Relaxed structures: Pm-3m ScPt(111) on P6/mmm CoSn(0001)

4 cells of ScPt(111) on 3 of CoSn(0001), with [1-10] along [1-100]; the film is strained by −2.4% and −2.4% in the plane and +2.4% along its normal. The learned potential PET-MAD placed the film on the substrate, for up to three pairs of terminations. DFT then relaxed up to 6 Å on each side of the interface, with the rest of the substrate held and the rest of the film rigid, and the same atoms of each slab alone.

The interface (27 Co, 28 Pt, 28 Sc and 27 Sn atoms), relaxed in r2SCAN+rVV10:
110
Lattice="0 9.0603 0 -7.8464 -4.5301 0 0 0 38.4" pbc="T T F"
Sn -5.23 -3.017 6.913
Sn -2.616 -1.507 6.913
Sn -7.846 1.513 6.913
Sn -2.615 1.513 6.913
Sn -5.231 3.023 6.913
Sn 0 3.023 6.913
Sn -5.233 0 9.013
Sn -0.002 0 9.013
Sn -2.618 4.53 9.013
Co -6.541 -2.266 9.05
Co -3.925 -2.262 9.051
Co -2.617 0.002 9.051
Co -6.54 2.268 9.051
Co -3.925 2.264 9.05
Co -1.309 2.268 9.051
Co -5.232 4.532 9.051
Co -0.002 4.532 9.051
Co -1.31 6.794 9.05
Sn -5.23 -3.019 11.131
Sn -2.615 -1.507 11.132
Sn -7.845 1.511 11.131
Sn -2.614 1.511 11.131
Sn -5.23 3.023 11.132
Sn 0.001 3.023 11.132
Co -6.537 -2.263 13.212
Co -3.928 -2.26 13.218
Sn -5.226 0.001 13.228
Co -2.605 0.001 13.217
Co -6.533 2.26 13.216
Co -3.92 2.27 13.216
Co -1.305 2.264 13.21
Sn -7.845 4.526 13.228
Co -5.236 4.529 13.215
Sn -2.617 4.533 13.229
Co 0 4.529 13.211
Co -1.308 6.787 13.22
Sn -5.253 -3.018 15.293
Sn -7.844 -1.511 15.289
Sn -7.836 1.486 15.296
Sn -2.6 1.525 15.291
Sn -5.23 3.018 15.302
Sn -2.615 7.545 15.306
Co -3.97 -2.248 17.347
Sn -5.167 0.042 17.304
Co -2.57 0.024 17.337
Sn -7.834 4.446 17.31
Sn -2.688 4.555 17.306
Co -1.306 6.739 17.346
Co -6.584 -2.302 17.37
Co -7.792 -0.029 17.373
Co -6.517 2.213 17.361
Co -3.889 2.299 17.356
Co -1.315 2.317 17.363
Co -5.282 4.536 17.356
Pt -5.22 3.024 19.392
Pt -5.294 -1.536 19.459
Pt -1.306 0.809 19.457
Pt -1.256 5.247 19.459
Sc -2.622 -1.512 19.686
Sc -6.549 0.798 19.959
Sc -2.631 2.992 19.966
Sc -6.504 5.279 19.967
Pt -7.845 -1.505 21.179
Pt -3.93 0.743 21.169
Pt -3.904 5.296 21.17
Pt -0.017 7.569 21.172
Sc -5.229 3.03 22.048
Sc -5.211 -1.499 22.075
Sc -1.318 0.749 22.073
Sc -1.315 5.312 22.073
Pt -6.529 -3.754 22.976
Pt -2.614 -1.497 23.015
Pt -6.547 0.777 22.987
Pt -2.608 3.023 22.981
Sc -7.844 -1.494 23.954
Sc -3.927 0.776 23.958
Sc -7.838 3.043 23.956
Sc -3.922 5.296 23.956
Pt -5.229 -1.488 24.942
Pt -1.306 0.777 24.942
Pt -5.229 3.042 24.942
Pt -1.306 5.307 24.942
Sc -6.537 -3.753 25.913
Sc -2.614 -1.488 25.913
Sc -6.537 0.777 25.913
Sc -2.614 3.042 25.913
Pt -7.846 -1.489 26.887
Pt -3.922 0.776 26.887
Pt -7.846 3.041 26.887
Pt -3.922 5.306 26.887
Sc -5.229 -1.492 27.791
Sc -1.305 0.773 27.791
Sc -5.229 3.038 27.791
Sc -1.305 5.303 27.791
Pt -6.538 -3.759 28.809
Pt -2.615 -1.494 28.809
Pt -6.538 0.771 28.809
Pt -2.615 3.036 28.809
Sc -7.845 -1.493 29.753
Sc -3.922 0.772 29.753
Sc -7.845 3.037 29.753
Sc -3.922 5.302 29.753
Pt -5.233 -1.496 30.619
Pt -1.31 0.769 30.619
Pt -5.233 3.034 30.619
Pt -1.31 5.3 30.619
Sc -6.539 -3.756 31.576
Sc -2.615 -1.491 31.576
Sc -6.539 0.774 31.576
Sc -2.615 3.039 31.576

The strained slab of Pm-3m ScPt(111) alone (28 Pt and 28 Sc atoms), relaxed in r2SCAN+rVV10:
56
Lattice="0 9.0603 0 -7.8464 -4.5301 0 0 0 25.6" pbc="T T F"
Pt -5.235 -1.522 6.765
Pt -1.312 0.743 6.765
Pt -5.235 3.008 6.765
Pt -1.311 5.273 6.765
Sc -6.54 0.746 7.225
Sc -2.618 3.012 7.225
Sc -6.541 5.276 7.225
Sc -2.618 7.541 7.225
Pt -3.923 0.75 8.435
Pt 0 3.015 8.434
Pt -3.923 5.28 8.435
Pt 0 7.545 8.436
Sc -5.231 -1.515 9.292
Sc -1.307 0.751 9.292
Sc -5.23 3.016 9.292
Sc -1.307 5.28 9.292
Pt -6.535 -3.774 10.26
Pt -2.612 -1.509 10.258
Pt -6.535 0.756 10.259
Pt -2.612 3.022 10.261
Sc -7.844 -1.512 11.206
Sc -3.921 0.753 11.206
Sc -7.844 3.018 11.206
Sc -3.921 5.284 11.206
Pt -5.228 -1.511 12.193
Pt -1.304 0.754 12.193
Pt -5.228 3.019 12.193
Pt -1.304 5.284 12.193
Sc -6.535 0.754 13.164
Sc -2.612 3.019 13.164
Sc -6.535 5.284 13.164
Sc -2.612 7.549 13.164
Pt -7.844 -1.512 14.138
Pt -3.921 0.753 14.138
Pt -7.844 3.018 14.138
Pt -3.921 5.283 14.138
Sc -5.227 -1.515 15.043
Sc -1.304 0.75 15.043
Sc -5.227 3.015 15.043
Sc -1.304 5.28 15.043
Pt -6.537 0.748 16.06
Pt -2.614 3.013 16.06
Pt -6.537 5.278 16.06
Pt -2.614 7.543 16.06
Sc -7.844 -1.516 17.004
Sc -3.921 0.749 17.004
Sc -7.844 3.014 17.004
Sc -3.921 5.279 17.004
Pt -5.232 -1.519 17.871
Pt -1.309 0.746 17.871
Pt -5.232 3.012 17.871
Pt -1.309 5.277 17.871
Sc -6.537 0.751 18.828
Sc -2.614 3.016 18.828
Sc -6.537 5.281 18.828
Sc -2.614 7.546 18.828

The interface (27 Co, 28 Pt, 28 Sc and 27 Sn atoms), relaxed in r2SCAN+rVV10:
110
Lattice="0 9.0603 0 -7.8464 -4.5301 0 0 0 38.4" pbc="T T F"
Sn -5.23 -3.017 6.907
Sn -2.616 -1.507 6.906
Sn -7.846 1.513 6.907
Sn -2.615 1.513 6.907
Sn -5.231 3.023 6.906
Sn 0 3.023 6.906
Co -6.541 -2.266 9.044
Co -3.925 -2.262 9.044
Sn -5.233 0 9.006
Co -2.617 0.002 9.044
Sn -0.002 0 9.006
Co -6.54 2.268 9.044
Co -3.925 2.264 9.044
Co -1.309 2.268 9.044
Co -5.232 4.532 9.044
Sn -2.618 4.53 9.006
Co -0.002 4.532 9.044
Co -1.31 6.794 9.044
Sn -5.23 -3.019 11.124
Sn -2.615 -1.507 11.125
Sn -7.845 1.511 11.124
Sn -2.614 1.511 11.124
Sn -5.23 3.023 11.125
Sn 0.001 3.023 11.125
Sn -7.842 -4.525 13.228
Co -6.551 -2.29 13.246
Co -2.581 0.023 13.17
Co -6.538 2.303 13.175
Co -3.911 2.283 13.218
Co -1.305 2.26 13.217
Co -5.236 4.528 13.217
Sn -2.615 4.527 13.224
Co -0.021 4.51 13.206
Co -3.932 6.763 13.198
Co -1.305 6.794 13.18
Sn -5.231 -0.002 13.401
Sn -2.623 -1.485 15.184
Sn -7.825 1.521 15.203
Sn -2.633 1.519 15.31
Sn -5.21 3.003 15.309
Sn -0.034 3.003 15.346
Sn -5.225 5.994 15.344
Sn -5.235 -0.022 16.512
Co -1.259 6.913 17.143
Co -3.828 -2.182 17.347
Co -2.662 -0.059 17.364
Co -7.801 0.117 17.361
Co -6.544 2.187 17.376
Co -1.405 2.265 17.36
Co -5.166 4.439 17.362
Co -6.453 -2.137 17.474
Sn -7.742 -4.365 17.666
Co -3.915 2.263 17.677
Sn -2.543 4.623 17.692
Sc -4.956 0.444 19.216
Sc -1.017 7.068 19.293
Sc -0.509 3.151 19.375
Sc -4.808 5.642 19.374
Pt -2.121 0.858 19.611
Pt -5.962 3.112 19.617
Pt -6.07 -1.528 20.745
Pt -2.212 5.152 20.656
Sc -3.572 2.78 20.914
Sc -7.54 -4.064 21.086
Sc -3.365 -1.412 21.319
Sc -7.322 0.835 21.363
Pt -4.807 5.204 22.245
Pt -0.863 2.928 22.26
Pt -4.796 0.659 22.453
Pt -0.885 7.441 22.488
Sc -2.151 0.757 23.137
Sc -6.039 3.005 23.128
Sc -6.114 -1.629 23.328
Sc -2.213 5.154 23.283
Pt -7.422 -3.884 24.108
Pt -3.497 2.916 24.134
Pt -3.46 -1.568 24.202
Pt -7.4 0.704 24.213
Sc -4.769 0.715 25.178
Sc -0.846 2.98 25.178
Sc -4.769 5.245 25.178
Sc -0.846 7.51 25.178
Pt -6.077 -1.55 26.149
Pt -2.154 0.715 26.149
Pt -6.077 2.98 26.149
Pt -2.154 5.245 26.149
Sc -7.387 -3.818 27.085
Sc -3.463 -1.553 27.085
Sc -7.387 0.712 27.085
Sc -3.463 2.977 27.085
Pt -4.773 0.712 28.104
Pt -0.849 2.977 28.104
Pt -4.773 5.242 28.104
Pt -0.849 7.507 28.104
Sc -6.082 -1.557 29.021
Sc -2.159 0.708 29.021
Sc -6.082 2.974 29.021
Sc -2.159 5.239 29.021
Pt -7.392 -3.824 29.833
Pt -3.468 -1.559 29.833
Pt -7.392 0.706 29.833
Pt -3.468 2.971 29.833
Sc -4.775 0.705 31.104
Sc -0.852 2.97 31.104
Sc -4.775 5.236 31.104
Sc -0.852 7.501 31.104
Pt -6.083 -1.563 31.561
Pt -2.159 0.702 31.561
Pt -6.083 2.967 31.561
Pt -2.159 5.232 31.561

The strained slab of Pm-3m ScPt(111) alone (28 Pt and 28 Sc atoms), relaxed in r2SCAN+rVV10:
56
Lattice="0 9.0603 0 -7.8464 -4.5301 0 0 0 25.6" pbc="T T F"
Sc -4.789 0.663 6.704
Sc -0.866 2.928 6.704
Sc -4.789 5.193 6.704
Sc -0.865 7.458 6.704
Pt -6.094 -1.597 7.691
Pt -2.17 0.668 7.691
Pt -6.094 2.933 7.691
Pt -2.17 5.198 7.691
Sc -7.396 -3.855 8.548
Sc -3.473 -1.59 8.548
Sc -7.396 0.675 8.549
Sc -3.473 2.941 8.548
Pt -4.779 0.678 9.469
Pt -0.856 2.943 9.469
Pt -4.779 5.208 9.47
Pt -0.856 7.473 9.469
Sc -6.08 -1.577 10.511
Sc -2.157 0.688 10.511
Sc -6.08 2.953 10.511
Sc -2.157 5.218 10.511
Pt -7.389 -3.843 11.402
Pt -3.465 -1.578 11.402
Pt -7.388 0.686 11.404
Pt -3.465 2.951 11.403
Sc -4.763 0.7 12.445
Sc -0.84 2.966 12.445
Sc -4.763 5.231 12.445
Sc -0.84 7.496 12.445
Pt -6.071 -1.565 13.416
Pt -2.147 0.7 13.416
Pt -6.071 2.966 13.416
Pt -2.147 5.231 13.416
Sc -7.381 -3.833 14.352
Sc -3.457 -1.567 14.352
Sc -7.381 0.698 14.352
Sc -3.457 2.963 14.352
Pt -4.766 0.697 15.371
Pt -0.843 2.962 15.371
Pt -4.766 5.227 15.371
Pt -0.843 7.492 15.371
Sc -6.076 -1.571 16.289
Sc -2.153 0.694 16.289
Sc -6.076 2.959 16.289
Sc -2.153 5.224 16.289
Pt -7.386 -3.838 17.1
Pt -3.462 -1.573 17.1
Pt -7.386 0.692 17.1
Pt -3.462 2.957 17.1
Sc -4.769 0.691 18.371
Sc -0.846 2.956 18.371
Sc -4.769 5.221 18.371
Sc -0.846 7.486 18.371
Pt -6.077 -1.578 18.828
Pt -2.153 0.687 18.828
Pt -6.077 2.952 18.828
Pt -2.153 5.217 18.828

The interface (27 Co, 28 Pt, 28 Sc and 27 Sn atoms), relaxed in r2SCAN+rVV10:
110
Lattice="0 9.0603 0 -7.8464 -4.5301 0 0 0 40.32" pbc="T T F"
Sn -5.23 3.019 7.402
Sn 0.001 3.019 7.402
Sn -2.615 7.549 7.402
Sn -5.23 0 9.175
Sn 0.001 0 9.175
Sn -2.615 4.53 9.175
Co -6.473 -2.304 9.39
Co -3.99 -2.303 9.39
Co -2.615 0.074 9.39
Co -6.606 2.228 9.39
Co -3.857 2.226 9.39
Co -1.375 2.228 9.39
Co -5.231 4.604 9.39
Co 0 4.604 9.39
Co -1.242 6.756 9.39
Sn -7.846 -1.509 11.401
Sn -2.615 -1.509 11.401
Sn -5.23 3.022 11.401
Sn -5.23 -3.019 11.494
Sn -2.615 1.511 11.494
Sn 0.001 6.041 11.494
Co -6.539 -2.265 13.532
Co -3.923 -2.265 13.532
Sn -5.231 0 13.532
Co -2.615 0 13.532
Sn 0 0 13.532
Co -6.539 2.265 13.532
Co -3.923 2.265 13.532
Co -1.308 2.265 13.532
Co -5.231 4.53 13.532
Sn -2.615 4.53 13.532
Co 0 4.53 13.532
Co -1.308 6.795 13.532
Sn -5.241 -3.023 15.601
Sn -7.843 1.517 15.6
Sn -2.611 1.505 15.601
Sn -5.21 3.008 15.646
Sn 0 3.043 15.644
Sn -2.635 7.537 15.642
Co -6.564 -2.306 17.692
Co -2.576 0 17.686
Sn -0.002 -0.002 17.661
Co -6.56 2.298 17.692
Co -3.876 2.261 17.728
Co -1.314 2.269 17.705
Co -5.229 4.532 17.708
Co -0.019 4.573 17.727
Co -3.952 6.754 17.723
Co -1.306 6.79 17.703
Sn -2.616 4.529 17.836
Sn -5.231 -0.002 17.991
Sn -5.314 -3.027 19.817
Sc -2.796 -1.558 19.752
Sc -7.794 -1.323 19.767
Sn -2.557 1.438 19.814
Sn -7.823 1.59 19.817
Sc -5.096 2.872 19.769
Pt -5.226 0.003 20.881
Sc -7.841 4.522 20.88
Pt -1.149 2.243 22.021
Pt -5.324 4.406 22.02
Pt -1.374 6.94 22.024
Sc -2.615 4.524 22.456
Sc -6.307 -2.033 22.581
Sc -2.933 0.076 22.571
Sc -6.45 1.944 22.565
Pt -7.843 -4.521 23.688
Pt -3.924 2.308 23.831
Pt -0.042 4.505 23.834
Pt -3.871 6.758 23.831
Sc -5.225 -0.001 24.726
Sc -1.283 2.245 24.677
Sc -5.252 4.524 24.673
Sc -1.284 6.835 24.674
Pt -6.525 -2.289 25.569
Pt -2.615 0.004 25.569
Pt -6.544 2.25 25.576
Pt -2.61 4.528 25.595
Sc -7.837 -4.521 26.599
Sc -3.913 -2.256 26.599
Sc -7.837 0.009 26.599
Sc -3.913 2.274 26.599
Pt -5.221 0.009 27.57
Pt -1.298 2.274 27.57
Pt -5.221 4.539 27.57
Pt -1.298 6.804 27.57
Sc -6.531 -2.259 28.506
Sc -2.608 0.006 28.506
Sc -6.531 2.271 28.506
Sc -2.608 4.536 28.506
Pt -7.84 -4.525 29.524
Pt -3.917 -2.26 29.524
Pt -7.84 0.005 29.524
Pt -3.917 2.27 29.524
Sc -5.226 0.002 30.442
Sc -1.303 2.267 30.442
Sc -5.226 4.532 30.442
Sc -1.303 6.798 30.442
Pt -6.536 -2.265 31.254
Pt -2.613 0 31.254
Pt -6.536 2.265 31.254
Pt -2.613 4.53 31.254
Sc -7.843 -0.001 32.525
Sc -3.92 2.264 32.525
Sc -7.843 4.529 32.525
Sc -3.92 6.795 32.525
Pt -5.227 -0.004 32.982
Pt -1.304 2.261 32.982
Pt -5.227 4.526 32.982
Pt -1.304 6.791 32.982
